Relaxed crystal structures

Y3AsSe2 (Immm), relaxed in r2SCAN+rVV10:
{"group": "Immm", "cell": {"a": 4.075, "b": 5.75, "c": 12.256}, "sites": [["Y", "2a", 0, 0, 0], ["Y", "4i", 0, 0, 0.3408], ["As", "2d", 0.5, 0, 0.5], ["Se", "4j", 0.5, 0, 0.1686]]}

Lu3SbSe2 (P-3m1), relaxed in r2SCAN+rVV10:
{"group": "P-3m1", "cell": {"a": 4.078, "c": 9.849}, "sites": [["Lu", "1a", 0, 0, 0], ["Lu", "2d", "1/3", "2/3", 0.3186], ["Sb", "1b", 0, 0, 0.5], ["Se", "2d", "1/3", "2/3", 0.8418]]}

Th3BSe2 (C2/m), relaxed in r2SCAN+rVV10:
{"group": "C2/m", "cell": {"a": 7.086, "b": 12.287, "c": 7.306, "beta": 108.9}, "sites": [["Th", "4i", 0.286, 0, 0.7863], ["Th", "8j", 0.2493, 0.3211, 0.784], ["B", "4g", 0, 0.333, 0], ["Se", "2a", 0, 0, 0], ["Se", "2d", 0, 0.5, 0.5], ["Se", "4h", 0, 0.16, 0.5]]}

Th3AsSe2 (C2/c), relaxed in r2SCAN+rVV10:
{"group": "C2/c", "cell": {"a": 7.276, "b": 12.615, "c": 7.292, "beta": 109.49}, "sites": [["Th", "4c", 0.25, 0.25, 0], ["Th", "8f", 0.245, 0.0818, 0.4992], ["As", "4e", 0, 0.9159, 0.25], ["Se", "4e", 0, 0.2506, 0.25], ["Se", "4e", 0, 0.5831, 0.25]]}

La3SbSe2 (Immm), relaxed in r2SCAN+rVV10:
{"group": "Immm", "cell": {"a": 4.418, "b": 6.254, "c": 13.18}, "sites": [["La", "2a", 0, 0, 0], ["La", "4i", 0, 0, 0.3269], ["Sb", "2d", 0.5, 0, 0.5], ["Se", "4j", 0.5, 0, 0.1645]]}

Y3SnSe2 (C2/c), relaxed in r2SCAN+rVV10:
{"group": "C2/c", "cell": {"a": 7.246, "b": 12.54, "c": 7.246, "beta": 109.45}, "sites": [["Y", "4c", 0.25, 0.25, 0], ["Y", "8f", 0.2438, 0.0851, 0.498], ["Sn", "4e", 0, 0.5822, 0.25], ["Se", "4e", 0, 0.2509, 0.25], ["Se", "4e", 0, 0.9167, 0.25]]}

Ac3SnSe2 (C2/c), relaxed in r2SCAN+rVV10:
{"group": "C2/c", "cell": {"a": 7.918, "b": 13.782, "c": 8.002, "beta": 109.51}, "sites": [["Ac", "4c", 0.25, 0.25, 0], ["Ac", "8f", 0.2447, 0.0846, 0.4989], ["Sn", "4e", 0, 0.5826, 0.25], ["Se", "4e", 0, 0.2518, 0.25], ["Se", "4e", 0, 0.9167, 0.25]]}

Lu3BiSe2 (P-3m1), relaxed in r2SCAN+rVV10:
{"group": "P-3m1", "cell": {"a": 4.111, "c": 9.884}, "sites": [["Lu", "1a", 0, 0, 0], ["Lu", "2d", "1/3", "2/3", 0.3103], ["Bi", "1b", 0, 0, 0.5], ["Se", "2d", "1/3", "2/3", 0.844]]}

TaNb3Se2 (C2/m), relaxed in r2SCAN+rVV10:
{"group": "C2/m", "cell": {"a": 13.984, "b": 3.417, "c": 9.304, "beta": 92.43}, "sites": [["Ta", "4i", 0.2441, 0, 0.3774], ["Nb", "4i", 0.0857, 0, 0.6464], ["Nb", "4i", 0.2828, 0, 0.8771], ["Nb", "4i", 0.415, 0, 0.602], ["Se", "4i", 0.0756, 0, 0.184], ["Se", "4i", 0.3608, 0, 0.1395]]}
